Relaxed surfaces of GaFeMn4 (Cmmm)

Miller indices refer to the conventional cell with roughly a = 11.2 Å, b = 3.8 Å, c = 3.7 Å. A slab's termination, or an adsorbate's site, needn't be the most stable one. Unless it was free, the lattice is the bulk crystal's, which may come from another functional.

A (311) slab (8 Fe, 8 Ga and 32 Mn atoms), relaxed in r2SCAN:
48
Lattice="5.3924 0 0 -2.6638 13.8413 0 0 0 20.8595" pbc="T T F"
Ga 4.018 0.65 7.124
Mn -0.008 2.932 7.086
Mn 2.656 2.932 7.051
Mn 1.322 5.314 7.092
Mn 4.036 5.319 7.064
Ga 2.686 7.57 7.124
Mn -1.34 9.853 7.086
Mn 1.324 9.853 7.051
Mn -0.01 12.234 7.092
Mn 2.705 12.24 7.064
Fe 1.317 0.671 7.307
Fe -0.015 7.592 7.307
Mn 1.31 3.671 9.289
Mn 4.017 3.693 9.294
Mn -0.022 10.591 9.289
Mn 2.685 10.613 9.294
Mn -0.034 1.355 9.362
Mn 2.658 1.36 9.355
Ga -0.019 5.974 9.363
Fe 2.672 5.991 9.36
Mn -1.366 8.276 9.362
Mn 1.326 8.281 9.355
Ga -1.35 12.895 9.363
Fe 1.34 12.911 9.36
Mn 1.316 2.07 11.504
Mn 4.008 2.075 11.497
Fe -0.03 4.36 11.499
Ga 2.661 4.377 11.496
Mn -0.015 8.991 11.504
Mn 2.677 8.996 11.497
Fe -1.362 11.281 11.499
Ga 1.329 11.298 11.496
Mn 1.332 6.68 11.57
Mn 4.018 6.658 11.566
Mn 0 13.601 11.57
Mn 2.686 13.579 11.566
Fe 2.657 2.759 13.553
Fe 1.325 9.68 13.553
Ga -0.044 2.781 13.736
Ga -1.376 9.701 13.736
Mn 1.318 0.498 13.809
Mn 3.982 0.498 13.774
Mn 1.32 5.037 13.768
Mn 3.998 5.032 13.796
Mn -0.014 7.419 13.809
Mn 2.65 7.419 13.774
Mn -0.012 11.958 13.768
Mn 2.666 11.953 13.796

A (311) slab with C added as an adsorbate (1 C, 16 Fe, 16 Ga and 64 Mn atoms, net moment 1.7 μB), relaxed in r2SCAN with the first 48 atoms held:
97
Lattice="10.7848 0 0 -2.6638 13.8413 0 0 0 20.8595" pbc="T T F"
Mn -0.008 2.932 5.836
Mn 2.656 2.932 5.801
Mn 5.384 2.932 5.836
Mn 8.048 2.932 5.801
Mn 1.322 5.314 5.842
Mn 4.036 5.319 5.814
Mn 6.714 5.314 5.842
Mn 9.429 5.319 5.814
Mn -1.34 9.853 5.836
Mn 1.324 9.853 5.801
Mn 4.052 9.853 5.836
Mn 6.716 9.853 5.801
Mn -0.01 12.234 5.842
Mn 2.705 12.24 5.814
Mn 5.383 12.234 5.842
Mn 8.097 12.24 5.814
Ga 4.018 0.65 5.874
Ga 9.41 0.65 5.874
Ga 2.686 7.57 5.874
Ga 8.078 7.57 5.874
Fe 1.317 0.671 6.057
Fe 6.709 0.671 6.057
Fe -0.015 7.592 6.057
Fe 5.377 7.592 6.057
Mn 1.31 3.671 8.039
Mn 4.017 3.693 8.044
Mn 6.702 3.671 8.039
Mn 9.409 3.693 8.044
Mn -0.022 10.591 8.039
Mn 2.685 10.613 8.044
Mn 5.37 10.591 8.039
Mn 8.077 10.613 8.044
Mn -0.034 1.355 8.112
Mn 2.658 1.36 8.105
Mn 5.358 1.355 8.112
Mn 8.05 1.36 8.105
Ga -0.019 5.974 8.113
Fe 2.672 5.991 8.11
Ga 5.374 5.974 8.113
Fe 8.065 5.991 8.11
Mn -1.366 8.276 8.112
Mn 1.326 8.281 8.105
Mn 4.026 8.276 8.112
Mn 6.718 8.281 8.105
Ga -1.35 12.895 8.113
Fe 1.34 12.911 8.11
Ga 4.042 12.895 8.113
Fe 6.733 12.911 8.11
Mn 6.714 2.065 10.232
Mn 9.392 2.071 10.23
Fe -0.037 4.365 10.249
Fe 5.366 4.364 10.245
Ga 8.053 4.38 10.247
Mn 2.675 8.998 10.248
Mn 8.068 8.997 10.247
Fe -1.363 11.28 10.24
Ga 1.33 11.296 10.246
Fe 4.03 11.285 10.247
Ga 6.721 11.299 10.248
Mn 1.313 2.073 10.274
Mn 4.006 2.079 10.275
Ga 2.659 4.378 10.26
Mn 1.332 6.684 10.322
Mn 4.016 6.662 10.312
Mn 6.721 6.68 10.32
Mn 9.41 6.658 10.314
Mn -0.018 8.989 10.253
Mn 5.374 8.993 10.253
Mn -0.005 13.598 10.324
Mn 2.682 13.59 10.323
Mn 5.391 13.601 10.322
Mn 8.087 13.581 10.321
Fe 8.05 2.763 12.297
Fe 1.326 9.684 12.303
Fe 6.717 9.683 12.3
Fe 2.659 2.782 12.397
Ga 5.39 2.782 12.439
Mn 9.377 0.494 12.515
Ga -0.076 2.774 12.45
Mn 1.318 5.043 12.525
Mn 4.007 5.04 12.537
Mn 6.716 5.044 12.522
Mn 9.391 5.037 12.546
Mn 2.65 7.419 12.522
Mn 8.044 7.42 12.521
Ga -1.378 9.709 12.489
Ga 4.017 9.704 12.487
Mn -0.018 11.957 12.506
Mn 2.666 11.962 12.549
Mn 5.379 11.959 12.519
Mn 8.059 11.962 12.54
Mn 1.295 0.491 12.593
Mn 4 0.483 12.569
Mn 6.709 0.5 12.551
Mn -0.016 7.424 12.555
Mn 5.38 7.423 12.552
C 2.66 1.355 13.503

A (311) slab with C added as an adsorbate (1 C, 16 Fe, 16 Ga and 64 Mn atoms, net moment 2.7 μB), relaxed in r2SCAN with the first 48 atoms held:
97
Lattice="10.7848 0 0 -2.6638 13.8413 0 0 0 20.8595" pbc="T T F"
Mn -0.008 2.932 5.836
Mn 2.656 2.932 5.801
Mn 5.384 2.932 5.836
Mn 8.048 2.932 5.801
Mn 1.322 5.314 5.842
Mn 4.036 5.319 5.814
Mn 6.714 5.314 5.842
Mn 9.429 5.319 5.814
Mn -1.34 9.853 5.836
Mn 1.324 9.853 5.801
Mn 4.052 9.853 5.836
Mn 6.716 9.853 5.801
Mn -0.01 12.234 5.842
Mn 2.705 12.24 5.814
Mn 5.383 12.234 5.842
Mn 8.097 12.24 5.814
Ga 4.018 0.65 5.874
Ga 9.41 0.65 5.874
Ga 2.686 7.57 5.874
Ga 8.078 7.57 5.874
Fe 1.317 0.671 6.057
Fe 6.709 0.671 6.057
Fe -0.015 7.592 6.057
Fe 5.377 7.592 6.057
Mn 1.31 3.671 8.039
Mn 4.017 3.693 8.044
Mn 6.702 3.671 8.039
Mn 9.409 3.693 8.044
Mn -0.022 10.591 8.039
Mn 2.685 10.613 8.044
Mn 5.37 10.591 8.039
Mn 8.077 10.613 8.044
Mn -0.034 1.355 8.112
Mn 2.658 1.36 8.105
Mn 5.358 1.355 8.112
Mn 8.05 1.36 8.105
Ga -0.019 5.974 8.113
Fe 2.672 5.991 8.11
Ga 5.374 5.974 8.113
Fe 8.065 5.991 8.11
Mn -1.366 8.276 8.112
Mn 1.326 8.281 8.105
Mn 4.026 8.276 8.112
Mn 6.718 8.281 8.105
Ga -1.35 12.895 8.113
Fe 1.34 12.911 8.11
Ga 4.042 12.895 8.113
Fe 6.733 12.911 8.11
Mn 6.709 2.069 10.238
Mn 9.395 2.075 10.234
Fe -0.046 4.363 10.236
Ga 2.658 4.377 10.242
Fe 5.368 4.363 10.241
Ga 8.051 4.376 10.247
Mn 2.675 8.991 10.246
Mn 5.375 8.992 10.249
Mn 8.068 8.995 10.249
Fe -1.361 11.281 10.248
Fe 4.03 11.28 10.248
Ga 6.721 11.297 10.249
Mn 1.316 2.085 10.266
Mn 4.002 2.088 10.259
Mn 4.017 6.643 10.309
Mn 1.33 6.665 10.314
Mn 6.724 6.682 10.323
Mn 9.407 6.656 10.317
Mn -0.017 8.99 10.25
Ga 1.33 11.295 10.251
Mn 0 13.594 10.317
Mn 2.687 13.581 10.322
Mn 5.392 13.599 10.321
Mn 8.081 13.583 10.32
Fe 8.048 2.747 12.298
Fe 1.324 9.678 12.303
Fe 6.716 9.678 12.303
Ga -0.066 2.778 12.449
Fe 2.666 2.751 12.409
Mn 3.984 0.504 12.528
Mn 9.375 0.495 12.521
Ga 5.366 2.783 12.45
Mn 1.271 5.039 12.482
Mn 4.043 5.041 12.514
Mn 6.717 5.03 12.522
Mn 9.384 5.02 12.549
Mn -0.013 7.405 12.539
Mn 2.649 7.408 12.518
Mn 5.377 7.407 12.54
Mn 8.041 7.416 12.529
Ga -1.372 9.701 12.484
Ga 4.018 9.695 12.483
Mn -0.011 11.964 12.523
Mn 2.669 11.952 12.548
Mn 5.379 11.958 12.518
Mn 1.315 0.51 12.563
Mn 6.713 0.498 12.557
Mn 8.059 11.953 12.551
C 2.64 4.315 13.428

A (311) slab with O added as an adsorbate (16 Fe, 16 Ga, 64 Mn and 1 O atoms, net moment 0.2 μB), relaxed in r2SCAN with the first 48 atoms held:
97
Lattice="10.7848 0 0 -2.6638 13.8413 0 0 0 20.8595" pbc="T T F"
Mn -0.008 2.932 5.836
Mn 2.656 2.932 5.801
Mn 5.384 2.932 5.836
Mn 8.048 2.932 5.801
Mn 1.322 5.314 5.842
Mn 4.036 5.319 5.814
Mn 6.714 5.314 5.842
Mn 9.429 5.319 5.814
Mn -1.34 9.853 5.836
Mn 1.324 9.853 5.801
Mn 4.052 9.853 5.836
Mn 6.716 9.853 5.801
Mn -0.01 12.234 5.842
Mn 2.705 12.24 5.814
Mn 5.383 12.234 5.842
Mn 8.097 12.24 5.814
Ga 4.018 0.65 5.874
Ga 9.41 0.65 5.874
Ga 2.686 7.57 5.874
Ga 8.078 7.57 5.874
Fe 1.317 0.671 6.057
Fe 6.709 0.671 6.057
Fe -0.015 7.592 6.057
Fe 5.377 7.592 6.057
Mn 1.31 3.671 8.039
Mn 4.017 3.693 8.044
Mn 6.702 3.671 8.039
Mn 9.409 3.693 8.044
Mn -0.022 10.591 8.039
Mn 2.685 10.613 8.044
Mn 5.37 10.591 8.039
Mn 8.077 10.613 8.044
Mn -0.034 1.355 8.112
Mn 2.658 1.36 8.105
Mn 5.358 1.355 8.112
Mn 8.05 1.36 8.105
Ga -0.019 5.974 8.113
Fe 2.672 5.991 8.11
Ga 5.374 5.974 8.113
Fe 8.065 5.991 8.11
Mn -1.366 8.276 8.112
Mn 1.326 8.281 8.105
Mn 4.026 8.276 8.112
Mn 6.718 8.281 8.105
Ga -1.35 12.895 8.113
Fe 1.34 12.911 8.11
Ga 4.042 12.895 8.113
Fe 6.733 12.911 8.11
Mn 6.716 2.063 10.229
Mn 9.389 2.071 10.227
Fe -0.046 4.369 10.239
Fe 5.376 4.369 10.236
Ga 8.052 4.382 10.247
Mn 2.678 8.992 10.243
Mn 5.375 8.991 10.247
Mn 8.068 8.996 10.245
Fe -1.362 11.281 10.238
Ga 1.335 11.292 10.24
Fe 4.032 11.279 10.245
Ga 6.722 11.295 10.246
Mn 1.309 2.072 10.29
Mn 4.012 2.077 10.288
Ga 2.659 4.362 10.282
Mn 1.333 6.68 10.316
Mn 4.015 6.655 10.307
Mn 6.722 6.683 10.32
Mn 9.411 6.661 10.314
Mn -0.016 8.994 10.253
Mn -0.001 13.608 10.33
Mn 2.689 13.58 10.329
Mn 5.393 13.589 10.314
Mn 8.082 13.582 10.338
Fe 8.049 2.774 12.293
Fe 1.333 9.677 12.299
Fe 6.715 9.677 12.298
Ga -0.102 2.799 12.445
Fe 2.66 2.78 12.433
Ga 5.413 2.805 12.433
Mn 6.723 0.508 12.541
Mn 9.363 0.502 12.503
Mn 1.309 5.048 12.513
Mn 4.013 5.043 12.53
Mn 6.722 5.06 12.526
Mn -0.013 7.427 12.55
Mn 2.653 7.415 12.52
Mn 5.376 7.425 12.546
Mn 8.043 7.424 12.522
Ga -1.385 9.699 12.492
Ga 4.02 9.7 12.485
Mn -0.018 11.901 12.496
Mn 2.674 11.954 12.538
Mn 5.377 11.954 12.519
Mn 8.051 11.96 12.536
Mn 4.011 0.423 12.602
Mn 1.272 0.453 12.647
Mn 9.384 5.054 12.552
O 2.67 1.304 13.616

A (311) slab with O added as an adsorbate (16 Fe, 16 Ga, 64 Mn and 1 O atoms, net moment 0.1 μB), relaxed in r2SCAN with the first 48 atoms held:
97
Lattice="10.7848 0 0 -2.6638 13.8413 0 0 0 20.8595" pbc="T T F"
Mn -0.008 2.932 5.836
Mn 2.656 2.932 5.801
Mn 5.384 2.932 5.836
Mn 8.048 2.932 5.801
Mn 1.322 5.314 5.842
Mn 4.036 5.319 5.814
Mn 6.714 5.314 5.842
Mn 9.429 5.319 5.814
Mn -1.34 9.853 5.836
Mn 1.324 9.853 5.801
Mn 4.052 9.853 5.836
Mn 6.716 9.853 5.801
Mn -0.01 12.234 5.842
Mn 2.705 12.24 5.814
Mn 5.383 12.234 5.842
Mn 8.097 12.24 5.814
Ga 4.018 0.65 5.874
Ga 9.41 0.65 5.874
Ga 2.686 7.57 5.874
Ga 8.078 7.57 5.874
Fe 1.317 0.671 6.057
Fe 6.709 0.671 6.057
Fe -0.015 7.592 6.057
Fe 5.377 7.592 6.057
Mn 1.31 3.671 8.039
Mn 4.017 3.693 8.044
Mn 6.702 3.671 8.039
Mn 9.409 3.693 8.044
Mn -0.022 10.591 8.039
Mn 2.685 10.613 8.044
Mn 5.37 10.591 8.039
Mn 8.077 10.613 8.044
Mn -0.034 1.355 8.112
Mn 2.658 1.36 8.105
Mn 5.358 1.355 8.112
Mn 8.05 1.36 8.105
Ga -0.019 5.974 8.113
Fe 2.672 5.991 8.11
Ga 5.374 5.974 8.113
Fe 8.065 5.991 8.11
Mn -1.366 8.276 8.112
Mn 1.326 8.281 8.105
Mn 4.026 8.276 8.112
Mn 6.718 8.281 8.105
Ga -1.35 12.895 8.113
Fe 1.34 12.911 8.11
Ga 4.042 12.895 8.113
Fe 6.733 12.911 8.11
Mn 4.006 2.066 10.245
Ga 2.664 4.368 10.239
Fe 5.355 4.354 10.237
Mn 2.681 8.995 10.243
Mn 5.373 8.989 10.248
Fe -1.363 11.284 10.236
Ga 1.326 11.294 10.248
Fe 4.03 11.283 10.245
Ga 6.722 11.293 10.247
Mn 1.31 2.071 10.255
Mn 6.705 2.071 10.252
Mn 9.398 2.08 10.255
Fe -0.03 4.361 10.252
Ga 8.052 4.38 10.255
Mn 4.017 6.648 10.32
Mn 1.328 6.685 10.327
Mn 6.726 6.685 10.327
Mn 9.411 6.656 10.292
Mn -0.013 8.973 10.267
Mn 8.064 8.978 10.265
Mn -0.005 13.601 10.321
Mn 2.683 13.577 10.313
Mn 5.391 13.601 10.322
Mn 8.079 13.577 10.317
Fe 8.037 2.749 12.306
Fe 2.661 2.752 12.301
Fe 1.331 9.677 12.301
Fe 6.715 9.679 12.304
Ga -1.371 9.738 12.434
Mn 3.982 0.49 12.523
Mn 6.708 0.489 12.548
Mn 9.376 0.492 12.527
Ga -0.037 2.772 12.503
Ga 5.339 2.767 12.496
Mn 1.338 5.018 12.482
Mn 6.68 5.009 12.482
Mn 2.656 7.418 12.517
Mn 5.381 7.422 12.545
Ga 4.02 9.708 12.485
Mn -0.009 11.964 12.515
Mn 2.666 11.951 12.54
Mn 5.383 11.957 12.515
Mn 8.06 11.96 12.539
Mn 1.317 0.5 12.559
Mn 3.998 5.024 12.552
Mn 9.384 4.986 12.57
Mn -0.011 7.417 12.619
Mn 8.047 7.414 12.607
O 9.412 6.551 13.617

A (311) slab (16 Fe, 16 Ga and 64 Mn atoms), relaxed in r2SCAN with the first 48 atoms held:
96
Lattice="10.7848 0 0 -2.6638 13.8413 0 0 0 20.8595" pbc="T T F"
Mn -0.008 2.932 5.836
Mn 2.656 2.932 5.801
Mn 5.384 2.932 5.836
Mn 8.048 2.932 5.801
Mn 1.322 5.314 5.842
Mn 4.036 5.319 5.814
Mn 6.714 5.314 5.842
Mn 9.429 5.319 5.814
Mn -1.34 9.853 5.836
Mn 1.324 9.853 5.801
Mn 4.052 9.853 5.836
Mn 6.716 9.853 5.801
Mn -0.01 12.234 5.842
Mn 2.705 12.24 5.814
Mn 5.383 12.234 5.842
Mn 8.097 12.24 5.814
Ga 4.018 0.65 5.874
Ga 9.41 0.65 5.874
Ga 2.686 7.57 5.874
Ga 8.078 7.57 5.874
Fe 1.317 0.671 6.057
Fe 6.709 0.671 6.057
Fe -0.015 7.592 6.057
Fe 5.377 7.592 6.057
Mn 1.31 3.671 8.039
Mn 4.017 3.693 8.044
Mn 6.702 3.671 8.039
Mn 9.409 3.693 8.044
Mn -0.022 10.591 8.039
Mn 2.685 10.613 8.044
Mn 5.37 10.591 8.039
Mn 8.077 10.613 8.044
Mn -0.034 1.355 8.112
Mn 2.658 1.36 8.105
Mn 5.358 1.355 8.112
Mn 8.05 1.36 8.105
Ga -0.019 5.974 8.113
Fe 2.672 5.991 8.11
Ga 5.374 5.974 8.113
Fe 8.065 5.991 8.11
Mn -1.366 8.276 8.112
Mn 1.326 8.281 8.105
Mn 4.026 8.276 8.112
Mn 6.718 8.281 8.105
Ga -1.35 12.895 8.113
Fe 1.34 12.911 8.11
Ga 4.042 12.895 8.113
Fe 6.733 12.911 8.11
Mn 4.007 2.076 10.248
Mn 9.399 2.076 10.248
Fe -0.032 4.362 10.249
Ga 2.659 4.376 10.248
Fe 5.36 4.361 10.248
Ga 8.052 4.376 10.248
Mn 2.675 8.997 10.249
Mn 8.068 8.998 10.249
Fe -1.364 11.282 10.249
Ga 1.327 11.296 10.249
Fe 4.028 11.282 10.248
Ga 6.72 11.297 10.249
Mn 1.313 2.071 10.254
Mn 6.706 2.071 10.254
Mn 1.33 6.68 10.321
Mn 4.017 6.657 10.316
Mn 6.723 6.68 10.321
Mn 9.409 6.657 10.316
Mn -0.018 8.992 10.255
Mn 5.374 8.991 10.254
Mn -0.002 13.601 10.322
Mn 2.685 13.577 10.316
Mn 5.391 13.601 10.322
Mn 8.077 13.577 10.316
Fe 2.655 2.765 12.304
Fe 8.048 2.765 12.304
Fe 1.324 9.686 12.305
Fe 6.716 9.685 12.305
Mn 3.98 0.501 12.524
Mn 9.372 0.5 12.524
Ga -0.046 2.785 12.487
Ga 5.347 2.784 12.487
Mn 1.317 5.042 12.52
Mn 3.997 5.037 12.548
Mn 6.709 5.042 12.519
Mn 9.389 5.038 12.549
Mn 2.648 7.422 12.523
Mn 8.04 7.421 12.522
Ga -1.377 9.705 12.488
Ga 4.016 9.705 12.487
Mn -0.015 11.963 12.519
Mn 2.665 11.958 12.548
Mn 5.378 11.963 12.52
Mn 8.058 11.958 12.549
Mn 1.316 0.503 12.557
Mn 6.709 0.503 12.557
Mn -0.016 7.424 12.557
Mn 5.377 7.423 12.557
